Relaxed crystal structures

Rb2CeBr4F2 (C2/m), relaxed in r2SCAN:
{"group": "C2/m", "cell": {"a": 9.973, "b": 10.408, "c": 7.171, "beta": 125.7}, "sites": [["Rb", "4g", 0, 0.2114, 0], ["Ce", "2c", 0, 0, 0.5], ["Br", "4h", 0, 0.2695, 0.5], ["Br", "4i", 0.2895, 0, 0.9533], ["F", "4i", 0.113, 0, 0.3263]]}

RbTlF3 (Fm-3m), relaxed in r2SCAN:
{"group": "Fm-3m", "cell": {"a": 9.474}, "sites": [["Rb", "8c", 0.25, 0.25, 0.25], ["Tl", "4a", 0, 0, 0], ["Tl", "4b", 0.5, 0.5, 0.5], ["F", "24e", 0.2287, 0, 0]]}

Rb2TlGaF6 (Fm-3m), relaxed in r2SCAN:
{"group": "Fm-3m", "cell": {"a": 9.012}, "sites": [["Rb", "8c", 0.25, 0.25, 0.25], ["Ga", "4a", 0, 0, 0], ["Tl", "4b", 0.5, 0.5, 0.5], ["F", "24e", 0.2103, 0, 0]]}

Rb2AgRhF6 (Fm-3m), relaxed in r2SCAN:
{"group": "Fm-3m", "cell": {"a": 8.679}, "sites": [["Rb", "8c", 0.25, 0.25, 0.25], ["Rh", "4a", 0, 0, 0], ["Ag", "4b", 0.5, 0.5, 0.5], ["F", "24e", 0.2297, 0, 0]]}

RbGaF3 (Fm-3m), relaxed in r2SCAN:
{"group": "Fm-3m", "cell": {"a": 8.742}, "sites": [["Rb", "8c", 0.25, 0.25, 0.25], ["Ga", "4a", 0, 0, 0], ["Ga", "4b", 0.5, 0.5, 0.5], ["F", "24e", 0.2174, 0, 0]]}

CsRbIn2F6 (F-43m), relaxed in r2SCAN:
{"group": "F-43m", "cell": {"a": 9.327}, "sites": [["Rb", "4c", 0.25, 0.25, 0.25], ["Cs", "4d", 0.75, 0.75, 0.75], ["In", "4a", 0, 0, 0], ["In", "4b", 0.5, 0.5, 0.5], ["F", "24f", 0.2233, 0, 0]]}

CsRbIn2F6 (R3), relaxed in r2SCAN:
{"group": "R3", "cell": {"a": 6.66, "c": 15.707}, "sites": [["Rb", "3a", 0, 0, 0.25], ["Cs", "3a", 0, 0, 0.7572], ["In", "3a", 0, 0, 0.0074], ["In", "3a", 0, 0, 0.5064], ["F", "9b", 0.192, 0.2878, 0.0857], ["F", "9b", 0.7879, 0.714, 0.9316]]}

CsRbTl2F6 (R3), relaxed in r2SCAN:
{"group": "R3", "cell": {"a": 6.804, "c": 15.884}, "sites": [["Rb", "3a", 0, 0, 0.249], ["Cs", "3a", 0, 0, 0.7625], ["Tl", "3a", 0, 0, 0.0108], ["Tl", "3a", 0, 0, 0.5115], ["F", "9b", 0.2061, 0.2885, 0.0926], ["F", "9b", 0.7709, 0.7121, 0.9331]]}

CsRbIn2F6 (I-4), relaxed in r2SCAN:
{"group": "I-4", "cell": {"a": 6.51, "c": 9.461}, "sites": [["Rb", "2c", 0, 0.5, 0.25], ["Cs", "2d", 0, 0.5, 0.75], ["In", "2a", 0, 0, 0], ["In", "2b", 0, 0, 0.5], ["F", "4e", 0, 0, 0.2212], ["F", "8g", 0.274, 0.1658, -0.01]]}
